Relaxed surfaces of Cs3VSe4 (Pnma)

Miller indices refer to the conventional cell with roughly a = 10.2 Å, b = 11.6 Å, c = 10.1 Å. A slab's termination, or an adsorbate's site, needn't be the most stable one. Unless it was free, the lattice is the bulk crystal's, which may come from another functional.

A (010) slab (12 Cs, 16 Se and 4 V atoms), relaxed in r2SCAN+rVV10:
32
Lattice="10.0441 0 0 0 10.0202 0 0 0 27.2287" pbc="T T F"
Cs 9.668 2.083 8.259
Cs 4.646 2.928 8.259
Se 8.408 5.419 8.843
Se 3.386 9.612 8.843
Se 7.165 2.417 10.627
Se 2.143 2.593 10.627
Se 5.146 5.541 10.641
Se 0.124 9.489 10.641
V 2.254 0.298 10.663
V 7.276 4.712 10.663
Cs 1.503 6.168 10.679
Cs 6.525 8.862 10.679
Se 8.299 5.384 12.582
Se 3.277 9.646 12.582
Cs 9.677 2.045 13.171
Cs 4.655 2.965 13.171
Cs 5.39 7.055 14.058
Cs 0.368 7.975 14.058
Se 6.767 0.374 14.647
Se 1.745 4.636 14.647
Cs 3.519 1.158 16.55
Cs 8.541 3.852 16.55
Se 9.92 0.531 16.588
Se 4.898 4.479 16.588
V 2.768 5.308 16.565
Se 7.901 7.427 16.602
Se 2.879 7.603 16.602
V 7.79 9.722 16.565
Se 6.658 0.408 18.385
Se 1.636 4.602 18.385
Cs 5.398 7.093 18.97
Cs 0.376 7.938 18.97

A (010) slab with H added as an adsorbate (12 Cs, 1 H, 16 Se and 4 V atoms, net moment 1 μB), relaxed in r2SCAN+rVV10 with the first 20 atoms held:
33
Lattice="0 10.0202 0 -10.0441 0 0 0 0 27.2287" pbc="T T F"
Cs -0.376 2.083 7.009
Cs -5.398 2.928 7.009
Se -1.636 5.419 7.593
Se -6.658 9.612 7.593
V -7.79 0.298 9.413
Se -2.879 2.417 9.377
Se -7.901 2.593 9.377
V -2.768 4.712 9.413
Se -4.898 5.541 9.391
Cs -8.541 6.168 9.429
Cs -3.519 8.862 9.429
Se -9.92 9.489 9.391
Se -1.745 5.384 11.332
Se -6.767 9.646 11.332
Cs -0.368 2.045 11.921
Cs -5.39 2.965 11.921
Cs -4.655 7.055 12.808
Cs -9.677 7.975 12.808
Se -3.277 0.374 13.397
Se -8.299 4.636 13.397
Cs -6.449 1.016 15.155
Cs -1.542 3.935 15.214
Se -0.104 0.631 15.306
V -7.219 5.261 15.3
V -2.222 9.775 15.312
Se -5.099 4.412 15.435
Se -2.087 7.485 15.368
Se -7.191 7.607 15.521
Se -3.338 0.455 17.14
H -8.647 3.357 17.34
Se -8.53 4.829 17.319
Cs -4.589 7.117 17.729
Cs -9.742 8.216 17.812
